Relaxed point defects in GaSiS (R-3m)

Each is one defect in a periodic cell, named by the atoms that it adds and removes. Nearby atoms may have rearranged, and its site needn't be the most stable one. Unless it was free, the lattice is the bulk crystal's, which may come from another functional.

S in place of one Si atom (Ga16S17Si15, charge +1, atomic moments summing to 0.6 μB), loosely relaxed in r2SCAN+rVV10:
48
Lattice="1.8507 -9.6165 0 -9.2535 -3.2055 0 0 -4.274 -10.7775" pbc="T T T"
Si -5.588 -16.027 -10.379
Si 0.008 -12.877 -10.355
Si -3.727 -12.799 -10.378
Si -5.505 -9.606 -10.357
Si -3.706 -6.416 -10.351
Si -7.373 -12.844 -10.268
Si -1.854 -9.644 -10.256
Si 0.014 -6.414 -10.272
Ga -0.018 -12.873 -7.951
Ga -3.717 -12.839 -7.973
Ga -5.539 -9.641 -7.956
Ga -7.414 -6.441 -7.975
Ga -3.717 -6.438 -7.953
Ga -7.41 -12.852 -7.879
Ga -1.861 -9.65 -7.865
Ga -0.01 -6.458 -7.878
S -5.541 -13.931 -6.954
S -5.56 -7.513 -6.964
S -3.724 -4.307 -6.961
S -7.386 -10.715 -6.928
S -3.716 -10.729 -6.917
S -0.002 -10.734 -6.929
S -1.866 -7.513 -6.914
S -0.002 -4.305 -6.949
S -7.307 -6.325 -3.954
S -1.93 -3.117 -3.969
S 0.006 -6.444 -3.926
S -7.387 -12.788 -3.828
S -3.699 -12.78 -3.815
S -5.541 -9.585 -3.837
S -1.845 -9.577 -3.815
S -3.69 -6.375 -3.829
Ga 0.009 -4.209 -3.105
Ga 0.017 -10.664 -2.858
Ga -7.396 -10.642 -2.856
Ga -5.55 -7.446 -2.86
Ga -3.676 -4.234 -2.859
Ga -3.689 -10.651 -2.817
Ga -1.83 -7.438 -2.846
Ga -7.385 -4.257 -2.846
Si -7.452 -10.666 -0.451
Si -5.595 -7.449 -0.455
Si -3.64 -4.258 -0.451
Si -1.84 -1.131 -0.45
Si -3.71 -10.682 -0.42
Si -1.819 -7.476 -0.437
Si -7.391 -4.308 -0.439
S 0.009 -4.294 -0.194

S in place of one Si atom (Ga16S17Si15, charge -1, atomic moments summing to 0.3 μB), loosely relaxed in r2SCAN+rVV10:
48
Lattice="1.8507 -9.6165 0 -9.2535 -3.2055 0 0 -4.274 -10.7775" pbc="T T T"
Si -5.614 -16.003 -10.413
Si -0.017 -12.878 -10.387
Si -3.784 -12.796 -10.415
Si -5.513 -9.586 -10.399
Si -3.711 -6.413 -10.411
Si -7.378 -12.851 -10.287
Si -1.956 -9.771 -10.26
Si 0.073 -6.302 -10.293
S -0.058 -8.564 -10.158
Ga 0.015 -12.859 -7.98
Ga -3.727 -12.836 -7.998
Ga -5.537 -9.665 -7.994
Ga -7.423 -6.443 -7.997
Ga -3.696 -6.439 -8.019
Ga -7.341 -12.886 -7.902
Ga -1.917 -9.704 -7.889
Ga 0.018 -6.363 -7.916
S -7.386 -10.71 -6.974
S 0.004 -10.732 -6.961
S -5.542 -7.517 -7.025
S -1.855 -7.508 -7.001
S -3.711 -4.303 -7.016
S -5.492 -13.96 -6.919
S -3.769 -10.757 -6.871
S 0.004 -4.24 -6.889
S 0.003 -6.474 -3.962
S -7.268 -6.296 -4.021
S -1.868 -3.149 -3.934
S -7.387 -12.814 -3.839
S -3.674 -12.764 -3.838
S -5.562 -9.573 -3.833
S -1.859 -9.596 -3.834
S -3.661 -6.378 -3.842
Ga -7.455 -10.652 -2.899
Ga 0.004 -10.718 -2.888
Ga -5.577 -7.388 -2.913
Ga -1.785 -7.44 -2.89
Ga -7.356 -4.29 -2.905
Ga -3.626 -4.211 -2.893
Ga -3.71 -10.643 -2.834
Ga 0.124 -4.227 -2.588
Si -7.49 -10.653 -0.491
Si -1.864 -7.53 -0.484
Si -5.648 -7.424 -0.505
Si -7.373 -4.26 -0.495
Si -3.638 -4.271 -0.482
Si -1.824 -1.129 -0.475
Si -3.742 -10.669 -0.438

S in place of one Si atom (Ga32S33Si31, charge +2), relaxed in r2SCAN+rVV10:
96
Lattice="7.4028 -4.274 -10.7775 0 8.548 -10.7775 7.4028 4.274 10.7775" pbc="T T T"
Ga 5.56 5.335 -18.751
Ga 7.401 2.134 -18.749
Ga 9.249 5.338 -18.747
S 7.404 4.266 -17.735
S 7.399 2.131 -14.551
S 9.256 5.349 -14.552
S 5.534 5.352 -14.556
Ga 7.393 4.279 -13.833
Si 7.397 -2.141 -11.208
Si 5.575 1.065 -11.212
Si 9.231 1.053 -11.214
Si 3.7 4.303 -11.216
S 7.412 4.267 -11.211
Si 11.104 4.297 -11.214
Si 1.83 7.49 -11.213
Si 5.523 7.462 -11.216
Si 9.265 7.458 -11.212
Si 12.952 7.483 -11.209
Si 5.537 3.205 -10.36
Si 9.274 3.191 -10.362
Si 3.672 6.425 -10.35
Si 7.393 6.42 -10.361
Si 7.402 -0.017 -10.345
Si 11.115 6.416 -10.345
Ga 3.712 -0.019 -7.972
Ga 7.41 -0.025 -7.953
Ga 11.102 -0.019 -7.965
Ga 1.849 3.212 -7.966
Ga 12.966 3.21 -7.965
Ga 3.685 6.417 -7.956
Ga 11.124 6.412 -7.954
Ga 5.541 9.609 -7.967
Ga 9.272 9.61 -7.972
Ga 5.584 3.223 -7.941
Ga 9.227 3.215 -7.945
Ga 7.402 6.369 -7.941
S 5.559 -1.079 -6.955
S 3.728 2.144 -7.002
S 7.405 2.131 -6.955
S 11.084 2.144 -7
S 1.847 5.344 -6.955
S 9.256 5.336 -6.956
S 3.694 8.546 -6.955
S 7.405 8.516 -7.003
S 11.115 8.542 -6.954
S 9.256 -1.079 -6.947
S 5.547 5.342 -6.948
S 12.96 5.339 -6.948
S 3.695 0.005 -3.837
S 7.393 0.009 -3.838
S 11.093 0.003 -3.833
S 1.843 3.214 -3.831
S 5.546 3.207 -3.836
S 9.247 3.208 -3.834
S 12.947 3.213 -3.832
S 3.711 6.405 -3.841
S 7.399 6.415 -3.835
S 11.091 6.414 -3.838
S 5.54 9.617 -3.832
S 9.246 9.619 -3.837
Ga 5.544 -1.012 -2.822
Ga 9.242 -1.01 -2.817
Ga 3.698 2.146 -2.822
Ga 11.093 2.143 -2.819
Ga 7.397 2.156 -2.824
Ga 1.897 5.325 -2.82
Ga 5.565 5.335 -2.821
Ga 9.234 5.337 -2.824
Ga 12.898 5.322 -2.817
Ga 3.739 8.516 -2.821
Ga 7.393 8.547 -2.822
Ga 11.051 8.526 -2.822
Si 3.696 2.132 -0.431
Si 7.4 2.134 -0.432
Si 11.104 2.135 -0.429
Si 5.556 5.338 -0.43
Si 9.252 5.343 -0.432
Si 7.402 8.552 -0.431
Si 1.846 1.071 0.416
Si 5.562 1.061 0.421
Si 9.242 1.061 0.417
Si 12.952 1.067 0.414
Si 3.709 4.278 0.422
Si 7.408 4.269 0.417
Si 11.102 4.284 0.417
Si 5.55 7.467 0.421
Si 9.262 7.471 0.422
Si 7.395 10.685 0.414
Ga 7.406 4.269 2.808
S 5.552 3.196 3.815
S 9.259 3.197 3.811
S 7.407 6.411 3.815
S 7.391 4.28 6.941
Ga 5.545 3.214 7.957
Ga 9.239 3.214 7.952
Ga 7.393 6.412 7.958

Si in place of one Ga atom (Ga31S32Si33, charge +1), relaxed in r2SCAN+rVV10:
96
Lattice="7.4028 -4.274 -10.7775 0 8.548 -10.7775 7.4028 4.274 10.7775" pbc="T T T"
Ga 5.556 5.339 -18.75
Ga 7.404 2.134 -18.748
Ga 9.255 5.34 -18.749
S 7.405 4.271 -17.744
S 7.399 2.271 -14.489
S 5.661 5.28 -14.491
S 9.135 5.28 -14.488
Si 7.396 4.278 -13.574
Si 7.4 -2.136 -11.199
Si 5.546 1.063 -11.174
Si 9.257 1.06 -11.174
Si 3.689 4.277 -11.176
Si 7.402 4.274 -11.22
Si 11.113 4.275 -11.175
Si 1.845 7.482 -11.199
Si 5.543 7.489 -11.175
Si 9.255 7.487 -11.174
Si 12.953 7.481 -11.198
Si 5.55 3.207 -10.371
Si 9.253 3.206 -10.371
Si 3.693 6.416 -10.35
Si 7.4 6.411 -10.37
Si 7.403 -0.005 -10.35
Si 11.109 6.413 -10.35
Ga 3.701 -0.012 -7.958
Ga 7.405 -0.011 -7.957
Ga 11.11 -0.013 -7.956
Ga 1.847 3.204 -7.958
Ga 5.565 3.209 -7.971
Ga 9.245 3.208 -7.972
Ga 12.966 3.203 -7.957
Ga 3.696 6.412 -7.956
Ga 7.405 6.394 -7.97
Ga 11.113 6.412 -7.957
Ga 5.549 9.618 -7.959
Ga 9.26 9.619 -7.96
S 5.553 -1.078 -6.953
S 9.256 -1.077 -6.951
S 3.712 2.139 -6.976
S 7.405 2.135 -6.963
S 11.097 2.139 -6.976
S 1.846 5.343 -6.951
S 5.552 5.34 -6.962
S 9.256 5.339 -6.963
S 12.962 5.342 -6.951
S 3.698 8.55 -6.951
S 7.404 8.534 -6.976
S 11.111 8.55 -6.954
S 3.714 -0.006 -3.823
S 7.398 0.024 -3.829
S 11.081 -0.008 -3.823
S 1.839 3.231 -3.824
S 5.554 3.214 -3.833
S 9.244 3.213 -3.836
S 12.952 3.231 -3.824
S 3.713 6.404 -3.832
S 7.397 6.406 -3.831
S 11.083 6.404 -3.828
S 5.525 9.615 -3.823
S 9.266 9.612 -3.823
Ga 5.572 -1.004 -2.778
Ga 9.222 -1.007 -2.777
Ga 11.088 2.149 -2.82
Ga 3.705 2.152 -2.82
Ga 7.399 2.167 -2.807
Ga 1.911 5.339 -2.777
Ga 5.564 5.335 -2.804
Ga 9.228 5.333 -2.805
Ga 12.887 5.34 -2.776
Ga 3.735 8.499 -2.778
Ga 7.394 8.538 -2.819
Ga 11.059 8.501 -2.779
Si 3.697 2.137 -0.428
Si 7.4 2.141 -0.415
Si 11.103 2.138 -0.428
Si 5.555 5.34 -0.412
Si 9.249 5.342 -0.414
Si 7.401 8.551 -0.427
Si 1.85 1.07 0.415
Si 5.548 1.081 0.427
Si 9.254 1.079 0.426
Si 12.953 1.07 0.414
Si 3.711 4.266 0.429
Si 7.404 4.273 0.431
Si 11.096 4.267 0.428
Si 5.563 7.475 0.428
Si 9.242 7.476 0.428
Si 7.401 10.684 0.416
Ga 7.405 4.27 2.823
S 5.556 3.201 3.834
S 9.254 3.202 3.832
S 7.406 6.408 3.832
S 7.398 4.278 6.959
Ga 5.541 3.21 7.966
Ga 9.253 3.207 7.965
Ga 7.394 6.421 7.966

One interstitial Ga atom (Ga33S32Si32, charge +2, atomic moments summing to 0.7 μB), relaxed in r2SCAN+rVV10:
97
Lattice="7.4028 -4.274 -10.7775 0 8.548 -10.7775 7.4028 4.274 10.7775" pbc="T T T"
Ga 9.206 5.309 -18.855
Ga 7.42 2.119 -18.719
Ga 5.551 5.356 -18.719
S 7.425 4.279 -17.738
S 7.383 2.144 -14.626
S 5.541 5.336 -14.628
S 9.292 5.364 -14.518
Ga 7.333 4.245 -13.592
Si 7.382 -2.129 -11.223
Si 5.554 1.067 -11.191
Si 9.236 1.083 -11.223
Si 3.701 4.279 -11.197
Si 7.41 4.282 -11.191
Si 1.849 7.462 -11.223
Si 5.556 7.464 -11.222
Si 11.105 4.265 -11.108
Si 9.249 7.482 -11.112
Si 12.964 7.483 -11.11
Si 7.413 -0.006 -10.36
Si 5.555 3.208 -10.358
Si 3.705 6.421 -10.362
Si 9.239 3.195 -10.331
Si 7.388 6.407 -10.331
Si 11.108 6.41 -10.308
Ga 11.11 0.054 -8.079
Ga 5.603 9.586 -8.075
Ga 3.708 0.002 -7.957
Ga 7.346 0.03 -7.956
Ga 1.856 3.202 -7.963
Ga 5.553 3.198 -7.957
Ga 3.71 6.338 -7.961
Ga 9.241 3.197 -7.94
Ga 12.981 3.199 -7.941
Ga 7.4 6.394 -7.942
Ga 11.114 6.405 -7.922
Ga 9.269 9.627 -7.942
S 9.3 -1.096 -7.039
S 3.702 2.137 -6.954
S 11.112 2.111 -6.963
S 3.7 8.594 -7.036
S 7.387 8.558 -6.965
S 5.551 -1.06 -6.922
S 7.394 2.131 -6.923
S 1.867 5.329 -6.927
S 5.55 5.331 -6.927
S 9.25 5.333 -6.936
S 12.974 5.332 -6.932
S 11.111 8.555 -6.935
S 7.411 6.416 -3.853
S 9.255 9.608 -3.855
S 3.695 -0.007 -3.843
S 7.419 -0.011 -3.812
S 1.832 3.215 -3.845
S 5.556 3.214 -3.841
S 9.255 3.217 -3.85
S 12.939 3.218 -3.849
S 3.694 6.436 -3.813
S 11.104 6.411 -3.823
S 11.105 -0.046 -3.741
S 5.506 9.643 -3.737
Ga 3.691 2.142 -2.855
Ga 5.537 -1.08 -2.835
Ga 7.406 2.154 -2.835
Ga 11.096 2.21 -2.815
Ga 1.825 5.348 -2.836
Ga 5.564 5.349 -2.836
Ga 9.253 5.349 -2.819
Ga 12.949 5.345 -2.814
Ga 7.46 8.517 -2.82
Ga 11.098 8.545 -2.82
Ga 9.202 -1.039 -2.702
Ga 3.696 8.493 -2.697
Si 3.698 2.138 -0.468
Si 7.418 2.141 -0.446
Si 11.101 2.126 -0.414
Si 9.25 5.34 -0.419
Si 5.567 5.352 -0.446
Si 7.393 8.554 -0.417
Si 1.842 1.065 0.334
Si 5.557 1.066 0.336
Si 3.7 4.282 0.332
Si 9.249 1.084 0.446
Si 12.957 1.086 0.446
Si 7.396 4.265 0.414
Si 11.104 4.269 0.42
Si 5.57 7.465 0.446
Si 9.252 7.48 0.415
Si 7.424 10.677 0.446
Ga 7.473 4.302 2.816
S 5.514 3.183 3.742
S 7.423 6.403 3.85
S 9.265 3.211 3.851
Ga 3.701 2.137 5.39
S 7.38 4.268 6.962
Ga 9.255 3.192 7.942
Ga 7.386 6.429 7.942
Ga 5.6 3.239 8.078

Ga in place of one Si atom (Ga33S32Si31, charge -1), relaxed in r2SCAN+rVV10:
96
Lattice="7.4028 -4.274 -10.7775 0 8.548 -10.7775 7.4028 4.274 10.7775" pbc="T T T"
Ga 5.553 5.341 -18.751
Ga 9.26 5.341 -18.751
Ga 7.407 2.131 -18.749
S 7.406 4.273 -17.746
S 7.397 2.109 -14.633
S 5.515 5.365 -14.636
S 9.283 5.369 -14.633
Ga 7.398 4.286 -13.597
Si 7.405 -2.135 -11.189
Si 5.537 1.074 -11.188
Si 9.262 1.079 -11.187
Si 3.699 4.259 -11.186
Ga 7.4 4.277 -11.219
Si 11.103 4.265 -11.185
Si 1.859 7.476 -11.189
Si 5.566 7.491 -11.185
Si 9.244 7.493 -11.185
Si 12.956 7.478 -11.19
Si 7.402 0.008 -10.371
Si 5.542 3.199 -10.353
Si 9.264 3.202 -10.352
Si 3.717 6.404 -10.368
Si 7.406 6.425 -10.352
Si 11.099 6.41 -10.368
Ga 3.707 0.001 -7.971
Ga 7.406 0.006 -7.981
Ga 11.102 0.005 -7.973
Ga 1.86 3.202 -7.972
Ga 5.547 3.193 -7.983
Ga 9.269 3.197 -7.98
Ga 12.951 3.204 -7.972
Ga 3.714 6.403 -7.979
Ga 7.41 6.422 -7.982
Ga 11.101 6.405 -7.979
Ga 5.559 9.61 -7.971
Ga 9.255 9.613 -7.969
S 5.558 -1.072 -6.966
S 9.251 -1.071 -6.965
S 7.408 2.132 -6.961
S 1.856 5.344 -6.964
S 5.558 5.34 -6.967
S 9.261 5.342 -6.96
S 12.957 5.345 -6.964
S 3.703 8.543 -6.965
S 11.11 8.544 -6.965
S 3.69 2.125 -6.948
S 11.122 2.128 -6.944
S 7.407 8.565 -6.947
S 3.7 0.008 -3.8
S 7.402 0.004 -3.813
S 11.106 0.008 -3.806
S 1.852 3.208 -3.799
S 5.549 3.209 -3.804
S 9.253 3.207 -3.807
S 12.95 3.204 -3.806
S 3.697 6.418 -3.814
S 7.4 6.414 -3.806
S 11.101 6.414 -3.815
S 5.556 9.621 -3.8
S 9.246 9.619 -3.801
Ga 5.552 -1.079 -2.799
Ga 9.251 -1.076 -2.801
Ga 3.698 2.14 -2.795
Ga 7.401 2.135 -2.801
Ga 11.104 2.139 -2.8
Ga 9.256 5.348 -2.802
Ga 1.834 5.361 -2.802
Ga 5.542 5.351 -2.801
Ga 12.963 5.356 -2.804
Ga 3.685 8.561 -2.8
Ga 7.4 8.552 -2.796
Ga 11.113 8.558 -2.801
Si 3.705 2.141 -0.409
Si 7.404 2.141 -0.413
Si 11.102 2.14 -0.413
Si 5.548 5.346 -0.413
Si 9.251 5.341 -0.414
Si 7.403 8.545 -0.409
Si 1.855 1.067 0.417
Si 5.551 1.075 0.418
Si 9.259 1.075 0.419
Si 12.956 1.068 0.416
Si 3.699 4.272 0.416
Si 7.4 4.277 0.419
Si 11.103 4.269 0.418
Si 5.555 7.484 0.417
Si 9.248 7.479 0.417
Si 7.408 10.684 0.418
Ga 7.406 4.271 2.807
S 5.549 3.204 3.805
S 9.258 3.205 3.812
S 7.404 6.413 3.806
S 7.403 4.278 6.974
Ga 5.548 3.21 7.977
Ga 9.254 3.208 7.978
Ga 7.4 6.419 7.977
